La2AsSe (I41/amd)

The starting structure is a guess, made by putting other elements into another crystal's structure, and relaxing or resizing it with learned potentials.

The geometry is from r2SCAN (our DFT code, 500 eV cutoff) under symmetry constraints. Single-point runs followed with the hybrid HSE06 (our DFT code). Values from PBEsol (our DFT code) and the machine-learned potential PET-OMAD-S follow a separate relaxation.

Computing times, on virtual CPUs of a shared Intel Xeon server
Method | k-points | One run
r2SCAN (our DFT code) | 9×9×9 | 1.9 min on 2 CPUs
r2SCAN (VASP) | 9×9×9 | not given
PBEsol (our DFT code) | 9×9×9 | 2.2 min on 1 CPU
MS1 (VASP) | 9×9×9 | not given
r2SCAN+SOC (our DFT code) | 9×9×9 | 2.1 min on 12 CPUs
HSE06 (our DFT code) | 9×9×9 | 4 min on 16 CPUs
PET-OMAD-S | n/a | under 1 s on 1 CPU
One run is the wall time to compute the 8-atom cell from scratch, at fixed geometry with those k-points, plus any analysis of its bands, orbitals and charges, which differs between methods.

HSE06 tends to make a metal's bands too wide and its moments too large, so a GGA is often nearer to measurement. The density of states is a broadened average over interpolated bands, and can be 20% or more from the value at the Fermi level itself.

The crystal is tetragonal (I41/amd). Its primitive cell in POSCAR format:
La2AsSe
1.0
-3.0733 3.0733 6.1622
3.0733 -3.0733 6.1622
3.0733 3.0733 -6.1622
As Se La
2 2 4
Direct
0.25 0.75 0.5
0.5 0.5 0
0 0 0
0.75 0.25 0.5
0.7457 0.7457 0
0.0043 0.5043 0.5
0.4957 0.9957 0.5
0.2543 0.2543 0

At 0 K, PBEsol finds no imaginary vibration at the zone centre.

Property | Method and value
Formation energy (eV/atom) | r2SCAN gives −2.108, PBEsol gives −1.833, PET-OMAD-S gives −1.701
Volume per atom (Å³) | r2SCAN gives 29.10, PBEsol gives 27.89, PET-OMAD-S gives 28.24
Bulk modulus (GPa) | PBEsol gives 75, PET-OMAD-S gives 76
Density of states at E_F (states/eV per atom) | r2SCAN gives 0.40, HSE06 gives 0.32, PBEsol gives 0.40
Shear modulus (GPa) | PBEsol gives 41, PET-OMAD-S gives 19
Debye temperature from elasticity (K) | PBEsol gives 277, PET-OMAD-S gives 193

It has no band gap in r2SCAN, and the states at the Fermi level are mainly La d. It has none in HSE06 either.